Relaxed structures from a DFT study of Ti on an inner site of S in free-standing monolayer TiS3

They can include metastable forms and reference structures, such as a clean host or a free molecule. Learned potentials proposed many of the starting structures, and made any amorphous part.

A slab (S143Ti49, net moment 2 μB), relaxed in HSE06:
192
Lattice="20.373 0 0 0 20.0266 0 0 0 22" pbc="T T F"
S 0.036 1.502 7.647
S 3.403 1.537 7.638
S 6.794 1.527 7.598
S 10.181 1.497 7.613
S 13.582 1.503 7.601
S 16.991 1.527 7.575
S 10.194 3.522 7.611
S 13.583 3.527 7.618
S 20.342 3.522 7.613
S 3.42 3.557 7.571
S 6.821 3.551 7.606
S 6.779 6.518 7.643
S 10.187 6.502 7.644
S 10.192 8.526 7.644
S 10.186 11.484 7.648
S 10.185 13.508 7.645
S 0.002 16.486 7.628
S 3.398 16.487 7.631
S 6.799 16.461 7.62
S 10.185 16.481 7.612
S 13.568 16.472 7.612
S 16.96 16.45 7.623
S 6.768 18.487 7.624
S 10.17 18.508 7.613
S 13.565 18.497 7.597
S 16.971 18.475 7.572
S 16.972 3.547 7.658
S 0.003 6.49 7.711
S 3.372 6.501 7.702
S 13.592 6.497 7.656
S 16.988 6.5 7.671
S 3.368 8.525 7.678
S 6.785 8.542 7.653
S 13.595 8.522 7.661
S 16.985 8.524 7.692
S 20.363 8.514 7.698
S 3.38 11.486 7.67
S 6.781 11.482 7.656
S 13.587 11.482 7.661
S 16.978 11.477 7.683
S 20.362 11.484 7.682
S 3.375 13.51 7.682
S 6.776 13.507 7.654
S 13.589 13.507 7.655
S 16.981 13.501 7.667
S 20.365 13.509 7.687
S 0.045 18.51 7.703
S 3.356 18.51 7.737
Ti 8.489 2.512 9.108
Ti 11.875 2.502 9.098
Ti 15.27 2.498 9.1
Ti 18.679 2.483 9.086
Ti 5.112 2.553 9.067
Ti 5.094 7.53 9.143
Ti 8.491 7.517 9.128
Ti 11.886 7.508 9.134
Ti 5.088 12.496 9.15
Ti 8.488 12.498 9.133
Ti 11.882 12.499 9.136
Ti 5.124 17.468 9.123
Ti 8.493 17.494 9.106
Ti 11.869 17.5 9.1
Ti 15.255 17.495 9.087
Ti 18.641 17.49 9.088
Ti 1.719 2.587 9.157
Ti 1.684 7.512 9.194
Ti 15.281 7.502 9.158
Ti 18.67 7.504 9.182
Ti 1.685 12.492 9.17
Ti 15.277 12.501 9.155
Ti 18.666 12.5 9.172
Ti 1.698 17.41 9.174
S 5.215 20.02 9.911
S 15.217 20.007 9.919
S 18.552 20.005 9.856
S 8.491 5.022 10.006
S 11.883 5.006 10.009
S 15.28 4.995 10.03
S 5.107 5.059 10.015
S 8.488 10.008 10.036
S 11.885 10.005 10.038
S 5.087 14.977 10.034
S 8.488 14.99 10.015
S 11.878 15.001 10.014
S 15.275 15.01 10.026
S 18.665 15.007 10.042
S 8.528 20.01 9.981
S 11.882 20.013 9.978
S 1.674 5.019 10.102
S 18.674 4.995 10.066
S 1.685 10.003 10.078
S 5.083 10.013 10.055
S 15.28 10.005 10.058
S 18.671 10.008 10.076
S 1.685 14.985 10.056
S 1.801 0.191 10.184
S 6.809 2.523 10.858
S 10.188 2.506 10.858
S 13.574 2.497 10.852
S 16.972 2.464 10.869
S 3.523 2.692 10.923
S 3.407 7.526 10.923
S 6.8 7.519 10.894
S 10.187 7.508 10.887
S 13.575 7.501 10.9
S 16.968 7.495 10.93
S 3.389 12.502 10.919
S 6.794 12.499 10.897
S 10.185 12.502 10.891
S 13.574 12.508 10.9
S 16.969 12.516 10.924
S 20.361 12.516 10.935
S 3.404 17.418 10.918
S 6.802 17.474 10.873
S 10.179 17.498 10.862
S 13.573 17.506 10.85
S 16.967 17.526 10.861
S 20.352 17.478 10.892
S 20.305 2.522 11.012
S 20.351 7.509 10.954
Ti 20.105 19.856 11.592
Ti 3.776 19.743 11.678
Ti 10.152 20.023 11.75
Ti 13.542 20.02 11.724
Ti 16.859 20.014 11.672
Ti 3.448 5.047 11.796
Ti 6.816 5.009 11.772
Ti 10.189 4.995 11.764
Ti 13.569 4.99 11.773
Ti 16.955 4.983 11.804
Ti 3.393 10.015 11.826
Ti 6.794 10.009 11.799
Ti 10.185 10.004 11.791
Ti 13.574 10.005 11.802
Ti 16.967 10.011 11.823
Ti 20.362 10.014 11.839
Ti 3.398 14.984 11.818
Ti 6.797 14.995 11.779
Ti 10.182 15.01 11.772
Ti 13.57 15.02 11.775
Ti 16.964 15.04 11.795
Ti 20.354 15.028 11.823
Ti 6.83 19.989 11.791
Ti 20.328 5.004 11.865
Ti 1.825 1.674 12.155
S 11.889 1.002 13.231
S 15.277 0.998 13.208
S 8.486 3.973 13.24
S 1.745 6.044 13.206
S 18.656 16.123 13.243
S 11.907 19.007 13.219
S 15.272 19.005 13.204
S 18.575 19.972 13.25
S 5.058 0.934 13.296
S 8.508 0.987 13.308
S 18.597 3.917 13.275
S 5.103 4.011 13.284
S 11.865 3.975 13.254
S 15.24 3.968 13.271
S 5.148 6.036 13.284
S 8.515 5.999 13.269
S 11.887 6 13.259
S 15.265 5.993 13.277
S 1.692 9.024 13.345
S 5.098 9.001 13.298
S 8.489 8.989 13.276
S 11.875 8.992 13.283
S 15.264 8.994 13.297
S 18.657 9.003 13.317
S 5.102 11.025 13.297
S 8.493 11.014 13.286
S 11.876 11.017 13.283
S 15.264 11.019 13.301
S 18.663 11.03 13.315
S 1.7 11.05 13.292
S 5.112 13.985 13.29
S 8.5 13.994 13.264
S 11.883 14.008 13.263
S 15.267 14.018 13.264
S 1.683 14.058 13.343
S 18.651 14.094 13.337
S 5.088 16.008 13.27
S 8.476 16.02 13.261
S 11.868 16.034 13.258
S 15.257 16.042 13.276
S 1.695 16.084 13.256
S 8.583 18.992 13.276
S 1.682 19.58 13.264
S 18.655 5.944 13.372
S 5.25 18.943 13.42
S 1.581 4.036 13.547
S 1.631 1.254 14.429

A slab (S143Ti49, charge +2), relaxed in rev-vdW-DF2:
192
Lattice="20.3789 0 0 0 19.9702 0 0 0 22" pbc="T T F"
S 3.546 1.453 8.01
S 3.546 3.523 8.012
S 6.917 1.456 8.091
S 10.267 1.459 8.145
S 20.365 1.454 8.128
S 6.916 3.518 8.091
S 10.266 3.516 8.146
S 20.363 3.519 8.13
S 6.755 6.461 8.144
S 10.178 6.457 8.142
S 3.401 8.496 8.132
S 20.35 8.507 8.133
S 3.401 16.45 8.131
S 20.35 16.437 8.132
S 6.755 18.483 8.144
S 10.178 18.488 8.142
S 13.644 1.459 8.17
S 17.015 1.458 8.187
S 13.642 3.516 8.171
S 17.014 3.516 8.188
S 3.319 6.447 8.25
S 13.586 6.455 8.152
S 16.995 6.461 8.164
S 6.801 8.515 8.154
S 10.196 8.512 8.153
S 13.587 8.51 8.159
S 16.968 8.517 8.17
S 3.387 11.446 8.167
S 6.781 11.446 8.161
S 10.18 11.445 8.155
S 13.579 11.445 8.156
S 16.976 11.446 8.161
S 20.371 11.446 8.169
S 3.388 13.499 8.168
S 6.781 13.499 8.161
S 10.18 13.5 8.155
S 13.578 13.5 8.156
S 16.976 13.499 8.16
S 20.372 13.499 8.168
S 6.802 16.429 8.154
S 10.196 16.433 8.152
S 13.586 16.435 8.158
S 16.968 16.428 8.169
S 13.585 18.49 8.152
S 16.993 18.483 8.162
S 0.026 6.457 8.263
S 0.025 18.488 8.261
S 3.318 18.499 8.25
Ti 1.802 2.486 9.403
Ti 5.228 2.487 9.533
Ti 8.571 2.487 9.634
Ti 8.497 7.481 9.642
Ti 11.887 7.481 9.649
Ti 8.496 17.463 9.642
Ti 11.886 17.464 9.649
Ti 11.932 2.487 9.657
Ti 15.3 2.487 9.683
Ti 18.672 2.484 9.663
Ti 5.1 7.494 9.654
Ti 15.272 7.484 9.66
Ti 18.657 7.508 9.671
Ti 1.685 7.601 9.702
Ti 1.691 12.473 9.663
Ti 5.091 12.472 9.664
Ti 8.486 12.472 9.654
Ti 11.879 12.472 9.652
Ti 15.272 12.473 9.656
Ti 18.667 12.473 9.663
Ti 1.684 17.345 9.701
Ti 18.657 17.438 9.67
Ti 5.1 17.451 9.653
Ti 15.272 17.461 9.659
S 5.108 4.987 10.523
S 8.511 4.985 10.529
S 11.907 4.983 10.546
S 5.109 19.957 10.523
S 8.511 19.96 10.529
S 11.907 19.962 10.546
S 18.691 0.025 10.577
S 18.692 4.949 10.579
S 15.301 4.981 10.563
S 1.691 10.001 10.567
S 5.082 9.972 10.561
S 8.484 9.973 10.551
S 11.882 9.974 10.551
S 15.276 9.978 10.557
S 18.674 9.987 10.566
S 1.691 14.944 10.566
S 5.082 14.973 10.56
S 8.484 14.972 10.55
S 11.881 14.971 10.551
S 15.276 14.967 10.556
S 18.674 14.959 10.565
S 15.3 19.963 10.562
S 1.627 0.368 10.705
S 1.623 4.604 10.708
S 3.673 2.488 11.45
S 6.841 2.487 11.399
S 10.229 2.487 11.437
S 3.373 7.453 11.434
S 6.789 7.471 11.429
S 10.186 7.477 11.43
S 13.581 7.48 11.44
S 16.973 7.483 11.448
S 3.391 12.472 11.446
S 6.788 12.472 11.44
S 10.182 12.472 11.435
S 13.575 12.472 11.437
S 16.971 12.473 11.442
S 20.368 12.473 11.449
S 3.373 17.49 11.434
S 6.789 17.473 11.428
S 10.186 17.468 11.43
S 13.581 17.465 11.439
S 16.974 17.462 11.448
S 13.626 2.487 11.461
S 17.061 2.487 11.476
S 20.364 7.517 11.454
S 20.364 17.43 11.453
Ti 1.499 2.485 12.083
Ti 3.471 0.005 12.335
Ti 3.473 4.967 12.335
Ti 6.836 4.98 12.315
Ti 10.209 4.981 12.327
Ti 13.581 4.985 12.344
Ti 6.792 9.977 12.334
Ti 10.185 9.977 12.333
Ti 13.574 9.98 12.337
Ti 16.966 9.986 12.342
Ti 6.792 14.967 12.334
Ti 10.185 14.968 12.332
Ti 13.574 14.965 12.337
Ti 16.966 14.96 12.342
Ti 20.264 19.816 12.349
Ti 6.836 19.964 12.315
Ti 10.208 19.964 12.327
Ti 13.582 19.959 12.344
Ti 16.947 5.011 12.361
Ti 20.262 5.134 12.351
Ti 3.391 9.981 12.352
Ti 20.367 9.997 12.361
Ti 3.391 14.964 12.351
Ti 20.367 14.95 12.36
Ti 16.948 19.934 12.36
S 1.751 6.009 13.745
S 1.75 18.932 13.744
S 8.497 1.021 13.825
S 11.893 1.015 13.842
S 18.699 1.002 13.793
S 8.497 3.953 13.825
S 11.892 3.959 13.841
S 18.699 3.976 13.798
S 5.159 6.023 13.824
S 8.518 6.009 13.816
S 11.886 6.015 13.828
S 1.689 8.943 13.843
S 5.088 8.95 13.838
S 8.484 8.948 13.831
S 11.879 8.951 13.835
S 15.275 8.955 13.838
S 18.67 8.956 13.834
S 1.697 11.01 13.849
S 5.094 11.004 13.836
S 8.486 11.002 13.832
S 11.877 11.005 13.832
S 15.269 11.009 13.838
S 1.696 13.934 13.846
S 5.093 13.941 13.836
S 8.486 13.942 13.831
S 11.877 13.94 13.832
S 15.269 13.936 13.837
S 1.689 16.001 13.844
S 5.088 15.995 13.837
S 8.484 15.997 13.831
S 11.878 15.994 13.834
S 15.275 15.99 13.838
S 18.67 15.992 13.832
S 5.159 18.921 13.825
S 8.518 18.935 13.815
S 11.886 18.929 13.827
S 5.109 1.004 13.851
S 15.295 1.006 13.854
S 5.11 3.969 13.852
S 15.293 3.968 13.854
S 15.251 6.024 13.852
S 18.613 6.042 13.93
S 18.664 11.011 13.853
S 18.664 13.937 13.853
S 15.251 18.92 13.851
S 18.614 18.907 13.931
S 1.657 1.077 13.99
S 1.656 3.894 13.989

A slab (S143Ti49, charge +1, net moment 1 μB), relaxed in rev-vdW-DF2:
192
Lattice="20.3789 0 0 0 19.9702 0 0 0 22" pbc="T T F"
S 3.545 1.452 8.014
S 3.546 3.523 8.012
S 6.916 1.456 8.095
S 20.359 1.454 8.138
S 6.917 3.518 8.094
S 20.36 3.52 8.133
S 3.4 8.495 8.137
S 20.349 8.506 8.139
S 3.398 16.449 8.138
S 20.348 16.436 8.142
S 10.265 1.458 8.152
S 13.64 1.459 8.178
S 17.011 1.458 8.199
S 10.266 3.516 8.151
S 13.64 3.515 8.177
S 17.011 3.516 8.198
S 6.754 6.46 8.153
S 10.176 6.455 8.151
S 13.583 6.453 8.161
S 16.992 6.459 8.17
S 6.799 8.515 8.161
S 10.194 8.511 8.16
S 13.584 8.509 8.166
S 16.965 8.515 8.175
S 3.386 11.445 8.175
S 6.779 11.445 8.17
S 10.178 11.445 8.164
S 13.576 11.445 8.165
S 16.974 11.445 8.17
S 20.37 11.444 8.178
S 3.387 13.5 8.175
S 6.779 13.5 8.17
S 10.178 13.5 8.164
S 13.577 13.5 8.165
S 16.974 13.5 8.17
S 20.37 13.498 8.175
S 6.798 16.429 8.162
S 10.193 16.433 8.161
S 13.584 16.435 8.167
S 16.965 16.428 8.178
S 6.754 18.484 8.153
S 10.177 18.489 8.152
S 13.584 18.492 8.162
S 16.992 18.484 8.171
S 3.319 6.445 8.257
S 0.024 6.455 8.267
S 0.025 18.488 8.265
S 3.319 18.5 8.258
Ti 1.802 2.489 9.404
Ti 5.23 2.488 9.541
Ti 8.569 2.488 9.643
Ti 11.929 2.487 9.668
Ti 15.296 2.487 9.694
Ti 18.669 2.489 9.675
Ti 5.097 7.493 9.663
Ti 8.494 7.48 9.652
Ti 11.884 7.48 9.659
Ti 15.27 7.482 9.669
Ti 18.656 7.505 9.679
Ti 1.683 7.597 9.71
Ti 1.69 12.472 9.672
Ti 5.089 12.472 9.674
Ti 8.484 12.472 9.665
Ti 11.877 12.472 9.663
Ti 15.27 12.472 9.666
Ti 18.666 12.472 9.673
Ti 1.683 17.347 9.71
Ti 18.656 17.439 9.68
Ti 5.097 17.452 9.664
Ti 8.494 17.465 9.653
Ti 11.884 17.465 9.66
Ti 15.271 17.462 9.67
S 5.106 4.986 10.529
S 8.507 4.986 10.537
S 5.106 19.959 10.53
S 8.508 19.959 10.537
S 18.688 0.024 10.586
S 11.903 4.984 10.554
S 15.296 4.982 10.571
S 18.687 4.951 10.584
S 1.689 10 10.573
S 5.08 9.973 10.568
S 8.482 9.974 10.558
S 11.88 9.975 10.559
S 15.275 9.978 10.564
S 18.673 9.986 10.572
S 1.689 14.944 10.573
S 5.08 14.972 10.568
S 8.482 14.971 10.559
S 11.88 14.97 10.559
S 15.275 14.967 10.565
S 18.673 14.958 10.573
S 11.903 19.961 10.555
S 15.297 19.963 10.571
S 1.622 0.367 10.709
S 1.622 4.611 10.708
S 6.839 2.487 11.407
S 10.226 2.487 11.446
S 3.372 7.454 11.441
S 6.788 7.473 11.436
S 10.184 7.478 11.438
S 13.579 7.48 11.447
S 6.786 12.473 11.448
S 10.18 12.472 11.444
S 13.574 12.472 11.445
S 3.372 17.491 11.442
S 6.788 17.472 11.437
S 10.184 17.467 11.439
S 13.579 17.464 11.448
S 3.669 2.487 11.453
S 13.623 2.487 11.471
S 17.057 2.487 11.487
S 16.972 7.483 11.455
S 20.364 7.514 11.46
S 3.388 12.472 11.454
S 16.969 12.472 11.45
S 20.368 12.472 11.456
S 20.364 17.431 11.461
S 16.972 17.462 11.456
Ti 1.496 2.489 12.079
Ti 3.471 0.004 12.34
Ti 3.47 4.971 12.34
Ti 6.833 4.98 12.321
Ti 10.205 4.98 12.333
Ti 6.79 9.977 12.34
Ti 10.183 9.976 12.338
Ti 13.573 9.979 12.342
Ti 16.966 9.984 12.347
Ti 6.79 14.969 12.34
Ti 10.183 14.969 12.339
Ti 13.573 14.966 12.343
Ti 16.966 14.96 12.348
Ti 6.834 19.965 12.321
Ti 10.205 19.965 12.334
Ti 13.578 4.984 12.351
Ti 16.945 5.009 12.368
Ti 20.259 5.126 12.355
Ti 3.389 9.979 12.356
Ti 20.366 9.993 12.365
Ti 3.389 14.966 12.357
Ti 20.366 14.951 12.366
Ti 20.259 19.818 12.356
Ti 16.945 19.935 12.368
Ti 13.579 19.961 12.352
S 8.494 1.022 13.833
S 18.703 0.998 13.808
S 8.493 3.953 13.833
S 18.702 3.975 13.806
S 1.743 6.01 13.754
S 5.155 6.025 13.831
S 8.514 6.01 13.825
S 11.881 6.015 13.836
S 1.688 8.939 13.848
S 5.087 8.949 13.845
S 8.482 8.947 13.838
S 11.878 8.95 13.841
S 15.276 8.953 13.845
S 18.67 8.954 13.843
S 5.09 11.004 13.843
S 8.484 11.002 13.839
S 11.875 11.005 13.839
S 15.268 11.009 13.845
S 5.091 13.941 13.844
S 8.484 13.942 13.839
S 11.875 13.94 13.84
S 15.268 13.937 13.846
S 1.687 16.005 13.85
S 5.086 15.997 13.845
S 8.482 15.998 13.839
S 11.878 15.995 13.842
S 15.275 15.992 13.845
S 18.67 15.991 13.843
S 1.744 18.936 13.755
S 5.155 18.921 13.832
S 8.514 18.936 13.826
S 11.881 18.93 13.838
S 5.106 1.005 13.857
S 11.89 1.016 13.851
S 15.295 1.007 13.864
S 5.105 3.971 13.858
S 11.89 3.959 13.851
S 15.294 3.968 13.865
S 15.243 6.025 13.858
S 18.602 6.042 13.935
S 1.694 11.009 13.854
S 18.662 11.011 13.857
S 1.695 13.935 13.855
S 18.663 13.934 13.859
S 15.243 18.921 13.86
S 18.602 18.901 13.936
S 1.652 1.083 13.988
S 1.651 3.894 13.987

A slab (S143Ti49, net moment 2 μB), relaxed in rev-vdW-DF2:
192
Lattice="20.3789 0 0 0 19.9702 0 0 0 22" pbc="T T F"
S 3.542 1.451 8.009
S 3.542 3.523 8.01
S 6.912 1.455 8.093
S 10.263 1.457 8.148
S 20.362 1.452 8.128
S 6.913 3.519 8.093
S 10.263 3.516 8.148
S 20.361 3.52 8.124
S 6.749 6.459 8.141
S 10.173 6.455 8.141
S 3.402 8.494 8.129
S 20.348 8.505 8.128
S 20.348 16.439 8.132
S 3.402 16.451 8.131
S 6.75 18.485 8.143
S 10.174 18.49 8.143
S 13.639 1.457 8.173
S 17.011 1.457 8.189
S 13.639 3.516 8.173
S 17.011 3.517 8.189
S 3.312 6.443 8.246
S 13.583 6.453 8.151
S 16.994 6.458 8.162
S 6.8 8.515 8.154
S 10.195 8.511 8.153
S 13.585 8.509 8.16
S 16.967 8.515 8.17
S 3.385 11.445 8.167
S 6.779 11.445 8.162
S 10.178 11.445 8.157
S 13.577 11.445 8.159
S 16.975 11.445 8.165
S 20.369 11.444 8.171
S 3.385 13.501 8.169
S 6.778 13.501 8.163
S 10.178 13.501 8.158
S 13.577 13.502 8.16
S 16.975 13.501 8.165
S 20.37 13.5 8.171
S 6.802 16.43 8.156
S 10.196 16.433 8.156
S 13.587 16.436 8.162
S 16.967 16.43 8.172
S 3.314 18.502 8.247
S 13.584 18.492 8.154
S 16.995 18.486 8.163
S 0.021 6.453 8.26
S 0.023 18.49 8.259
Ti 1.799 2.487 9.402
Ti 5.223 2.487 9.539
Ti 8.564 2.487 9.64
Ti 8.491 7.479 9.646
Ti 8.492 17.466 9.648
Ti 11.927 2.487 9.664
Ti 15.298 2.487 9.688
Ti 18.671 2.487 9.664
Ti 5.093 7.489 9.657
Ti 11.883 7.478 9.653
Ti 15.273 7.48 9.664
Ti 18.659 7.503 9.677
Ti 1.68 7.596 9.704
Ti 1.689 12.472 9.668
Ti 5.087 12.473 9.668
Ti 8.483 12.473 9.659
Ti 11.877 12.473 9.659
Ti 15.271 12.473 9.663
Ti 18.666 12.473 9.67
Ti 1.681 17.349 9.706
Ti 18.66 17.443 9.678
Ti 5.094 17.456 9.659
Ti 11.885 17.466 9.656
Ti 15.274 17.465 9.667
S 5.112 4.981 10.523
S 8.511 4.985 10.531
S 11.904 4.984 10.548
S 5.114 19.963 10.524
S 8.511 19.959 10.532
S 11.905 19.961 10.55
S 18.692 0.028 10.584
S 18.691 4.946 10.584
S 15.296 4.981 10.564
S 1.689 10.001 10.565
S 5.079 9.973 10.559
S 8.482 9.974 10.55
S 11.88 9.975 10.552
S 15.276 9.978 10.558
S 18.673 9.986 10.567
S 1.69 14.945 10.566
S 5.08 14.972 10.561
S 8.482 14.971 10.552
S 11.881 14.97 10.553
S 15.277 14.967 10.56
S 18.674 14.959 10.568
S 15.297 19.964 10.566
S 1.626 0.364 10.702
S 1.625 4.61 10.702
S 3.649 2.487 11.446
S 6.834 2.487 11.402
S 10.224 2.487 11.44
S 3.373 7.453 11.434
S 6.786 7.476 11.428
S 10.182 7.48 11.43
S 13.577 7.482 11.439
S 16.971 7.485 11.449
S 3.388 12.472 11.447
S 6.785 12.472 11.44
S 10.179 12.472 11.436
S 13.574 12.473 11.439
S 16.97 12.472 11.445
S 3.374 17.491 11.436
S 6.786 17.468 11.43
S 10.183 17.464 11.432
S 13.579 17.463 11.442
S 13.623 2.487 11.463
S 17.059 2.488 11.477
S 20.366 7.517 11.454
S 20.369 12.473 11.45
S 20.367 17.429 11.456
S 16.972 17.46 11.451
Ti 1.468 2.488 12.081
Ti 3.463 0.01 12.337
Ti 3.46 4.965 12.337
Ti 6.822 4.981 12.312
Ti 10.198 4.98 12.325
Ti 13.578 4.983 12.341
Ti 3.389 9.977 12.347
Ti 6.788 9.975 12.33
Ti 10.182 9.975 12.329
Ti 13.573 9.977 12.334
Ti 16.967 9.983 12.34
Ti 3.389 14.967 12.349
Ti 6.789 14.969 12.332
Ti 10.183 14.97 12.331
Ti 13.574 14.967 12.336
Ti 16.968 14.962 12.342
Ti 6.824 19.964 12.314
Ti 10.199 19.965 12.326
Ti 13.579 19.963 12.343
Ti 16.95 5.01 12.357
Ti 20.277 5.136 12.362
Ti 20.368 9.993 12.357
Ti 20.368 14.952 12.359
Ti 20.279 19.81 12.36
Ti 16.953 19.937 12.359
S 8.497 1.021 13.829
S 11.894 1.016 13.847
S 18.719 1.004 13.796
S 8.496 3.953 13.828
S 11.893 3.959 13.845
S 18.712 3.975 13.799
S 1.742 6.02 13.762
S 5.146 6.021 13.833
S 8.508 6.009 13.821
S 11.877 6.015 13.829
S 1.69 8.938 13.841
S 5.088 8.946 13.834
S 8.482 8.945 13.829
S 11.878 8.948 13.833
S 15.276 8.952 13.838
S 18.673 8.951 13.835
S 1.694 11.011 13.847
S 5.09 11.002 13.837
S 8.483 11.002 13.831
S 11.874 11.005 13.833
S 15.267 11.008 13.839
S 1.695 13.934 13.849
S 5.09 13.942 13.838
S 8.483 13.942 13.833
S 11.875 13.939 13.834
S 15.267 13.936 13.84
S 1.691 16.007 13.842
S 5.088 15.998 13.837
S 8.483 15.999 13.831
S 11.879 15.996 13.836
S 15.277 15.993 13.841
S 18.674 15.993 13.837
S 1.742 18.925 13.763
S 5.147 18.925 13.834
S 8.509 18.936 13.822
S 11.878 18.93 13.831
S 5.113 1.008 13.853
S 15.303 1.008 13.86
S 5.111 3.967 13.854
S 15.3 3.969 13.858
S 15.239 6.025 13.851
S 18.593 6.043 13.929
S 18.663 11.01 13.853
S 18.663 13.935 13.854
S 15.24 18.922 13.853
S 18.596 18.906 13.931
S 1.668 1.081 13.99
S 1.66 3.895 13.991
